Relaxed structures: R-3m Bi2Te3(0001) on P63/mmc WS2(0001)

4 cells of Bi2Te3(0001) on 7 of WS2(0001), with [11-20] along [5-4-10]; the film is strained by −4.6% and −4.6% in the plane and +5.2% along its normal. The learned potential PET-MAD placed the film on the substrate, for up to three pairs of terminations. DFT then relaxed up to 6 Å on each side of the interface, with the rest of the substrate held and the rest of the film rigid, and the same atoms of each slab alone.

The strained slab of R-3m Bi2Te3(0001) alone (24 Bi and 36 Te atoms), relaxed in r2SCAN+rVV10:
60
Lattice="-1.5837 8.2292 0 -6.3348 -5.4861 0 0 0 43.2" pbc="T T F"
Te -3.889 0.494 6.574
Te -0.721 3.237 6.574
Te -4.681 4.608 6.574
Te -1.513 7.351 6.574
Bi -5.47 -4.08 8.383
Bi -2.303 -1.337 8.383
Bi -6.262 0.035 8.383
Bi -3.094 2.778 8.383
Te -4.681 -1.794 10.534
Te -1.514 0.949 10.534
Te -5.473 2.321 10.534
Te -2.306 5.064 10.534
Bi -3.888 0.493 12.664
Bi -0.72 3.236 12.664
Bi -4.68 4.607 12.664
Bi -1.512 7.35 12.664
Te -5.473 -4.081 14.48
Te -2.305 -1.338 14.48
Te -6.265 0.033 14.48
Te -3.097 2.776 14.48
Te -4.679 -1.791 17.651
Te -1.512 0.952 17.651
Te -5.471 2.324 17.651
Te -2.303 5.067 17.651
Bi -3.886 0.495 19.465
Bi -0.718 3.238 19.465
Bi -4.678 4.61 19.465
Bi -1.51 7.353 19.465
Te -5.471 -4.079 21.601
Te -2.303 -1.336 21.601
Te -6.263 0.036 21.601
Te -3.095 2.779 21.601
Bi -4.68 -1.793 23.734
Bi -1.512 0.95 23.734
Bi -5.471 2.321 23.734
Bi -2.304 5.065 23.734
Te -3.889 0.491 25.551
Te -0.721 3.234 25.551
Te -4.681 4.605 25.551
Te -1.513 7.348 25.551
Te -5.471 -4.077 28.722
Te -2.303 -1.333 28.722
Te -6.263 0.038 28.722
Te -3.095 2.781 28.722
Bi -4.678 -1.791 30.536
Bi -1.51 0.952 30.536
Bi -5.47 2.324 30.536
Bi -2.302 5.067 30.536
Te -3.883 0.497 32.667
Te -0.716 3.24 32.667
Te -4.675 4.611 32.667
Te -1.508 7.354 32.667
Bi -5.464 -4.075 34.817
Bi -2.297 -1.332 34.817
Bi -6.256 0.04 34.817
Bi -3.089 2.783 34.817
Te -4.673 -1.791 36.626
Te -1.505 0.952 36.626
Te -5.465 2.324 36.626
Te -2.297 5.067 36.626
